Relaxed surfaces of ScPtP (P-62m)

Miller indices refer to the conventional cell with roughly a = 6.6 Å, c = 3.8 Å. A slab's termination, or an adsorbate's site, needn't be the most stable one. Unless it was free, the lattice is the bulk crystal's, which may come from another functional.

A (11-21) slab (9 P, 9 Pt and 9 Sc atoms), relaxed in RPBE with the first 14 atoms held:
27
Lattice="7.6857 0 0 -0.9259 7.6297 0 0 0 21.1981" pbc="T T F"
P 0.959 1.083 6.283
Pt 6.102 6.888 6.571
Sc 4.127 4.658 6.809
Pt 3.436 1.671 6.943
Pt 1.245 3.612 6.943
Sc 6.308 1.986 7.189
P 6.78 4.658 7.204
Sc 1.211 6.501 7.189
P 3.808 7.292 7.204
P 2.917 3.292 8.719
Pt 1.167 1.317 8.825
Sc 6.017 6.791 9.21
Pt 5.445 3.795 9.296
Pt 3.111 5.862 9.296
Sc 4.008 1.109 9.744
Sc 0.618 4.112 9.744
P 6.717 1.814 9.917
P 0.992 6.887 9.917
P 4.665 5.266 11.358
Pt 5.902 0.151 11.692
Pt -0.561 5.877 11.692
Sc 1.105 1.247 11.764
Pt 2.995 3.381 12.037
Sc 5.901 3.036 12.146
Sc 2.303 6.224 12.146
P 3.803 1.172 12.515
P 0.706 3.916 12.515

A (11-21) slab (9 P, 9 Pt and 9 Sc atoms), relaxed in RPBE with the first 13 atoms held:
27
Lattice="7.6857 0 0 -0.9259 7.6297 0 0 0 21.1981" pbc="T T F"
P 3.847 1.217 6.174
P 0.744 3.966 6.174
Sc 5.935 3.086 6.527
Sc 2.348 6.264 6.527
Pt 3.031 3.421 6.671
Sc 1.151 1.299 6.917
Pt 5.939 0.187 6.984
Pt -0.53 5.918 6.984
P 4.705 5.31 7.332
P 6.76 1.846 8.719
P 1.019 6.933 8.719
Sc 4.072 1.104 8.965
Sc 0.606 4.176 8.965
Pt 5.518 3.943 9.413
Pt 3.249 5.953 9.413
Sc 5.999 6.771 9.469
Pt 1.137 1.283 9.796
P 3.009 3.396 9.947
Sc 6.326 2.016 11.482
P 6.804 4.674 11.529
Sc 1.239 6.523 11.482
P 3.82 7.318 11.529
Pt 3.443 1.699 11.702
Pt 1.272 3.623 11.702
Sc 4.151 4.686 11.905
Pt 6.129 6.918 12.113
P 0.987 1.114 12.36

A (11-21) slab with H added as an adsorbate (1 H, 9 P, 9 Pt and 9 Sc atoms), relaxed in RPBE with the first 13 atoms held:
28
Lattice="7.6857 0 0 -0.9259 7.6297 0 0 0 21.1981" pbc="T T F"
P 3.847 1.217 6.174
P 0.744 3.966 6.174
Sc 5.935 3.086 6.527
Sc 2.348 6.264 6.527
Pt 3.031 3.421 6.671
Sc 1.151 1.299 6.917
Pt 5.939 0.187 6.984
Pt -0.53 5.918 6.984
P 4.705 5.31 7.332
P 6.76 1.846 8.719
P 1.019 6.933 8.719
Sc 4.072 1.104 8.965
Sc 0.606 4.176 8.965
Pt 5.5 3.965 9.379
Pt 3.166 5.901 9.462
Sc 5.986 6.773 9.465
Pt 1.131 1.307 9.781
P 3.033 3.35 9.905
Sc 6.297 2.05 11.428
P 6.778 4.69 11.523
Sc 1.22 6.544 11.509
P 3.818 7.354 11.474
Pt 3.406 1.707 11.687
Sc 4.101 4.699 11.89
Pt 1.206 3.558 11.979
Pt 6.121 6.963 12.102
P 0.978 1.144 12.368
H 2.064 4.881 12.697

A (11-21) slab with H added as an adsorbate (1 H, 9 P, 9 Pt and 9 Sc atoms), relaxed in RPBE with the first 14 atoms held:
28
Lattice="7.6857 0 0 -0.9259 7.6297 0 0 0 21.1981" pbc="T T F"
P 0.959 1.083 6.283
Pt 6.102 6.888 6.571
Sc 4.127 4.658 6.809
Pt 3.436 1.671 6.943
Pt 1.245 3.612 6.943
Sc 6.308 1.986 7.189
P 6.78 4.658 7.204
Sc 1.211 6.501 7.189
P 3.808 7.292 7.204
P 2.917 3.292 8.719
Pt 1.167 1.317 8.825
Sc 6.017 6.791 9.21
Pt 5.445 3.795 9.296
Pt 3.111 5.862 9.296
Sc 4.014 1.106 9.719
Sc 0.594 4.143 9.774
P 6.709 1.804 9.906
P 1.003 6.879 9.858
P 4.664 5.241 11.337
Pt 5.851 0.144 11.687
Sc 1.122 1.227 11.756
Pt 3.028 3.44 12.023
Pt 6.954 5.85 11.983
Sc 5.912 2.999 12.142
Sc 2.23 6.256 12.139
P 3.791 1.203 12.481
P 0.707 3.853 12.502
H 0.305 6.937 12.871

A (11-21) slab with H added as an adsorbate (1 H, 9 P, 9 Pt and 9 Sc atoms), relaxed in RPBE with the first 14 atoms held:
28
Lattice="7.6857 0 0 -0.9259 7.6297 0 0 0 21.1981" pbc="T T F"
P 0.959 1.083 6.283
Pt 6.102 6.888 6.571
Sc 4.127 4.658 6.809
Pt 3.436 1.671 6.943
Pt 1.245 3.612 6.943
Sc 6.308 1.986 7.189
P 6.78 4.658 7.204
Sc 1.211 6.501 7.189
P 3.808 7.292 7.204
P 2.917 3.292 8.719
Pt 1.167 1.317 8.825
Sc 6.017 6.791 9.21
Pt 5.445 3.795 9.296
Pt 3.111 5.862 9.296
Sc 4.123 1.036 9.661
Sc 0.532 4.217 9.661
P 6.768 1.854 9.96
P 1.025 6.942 9.96
Pt 3.057 3.45 11.158
Sc 1.246 1.407 11.733
Pt 6.132 0.348 11.765
Pt -0.393 6.13 11.765
Sc 5.853 3.429 12.036
Sc 2.699 6.223 12.036
P 3.951 1.423 12.384
P 0.937 4.094 12.384
P 5.288 5.969 13.062
H 5.522 6.232 14.451
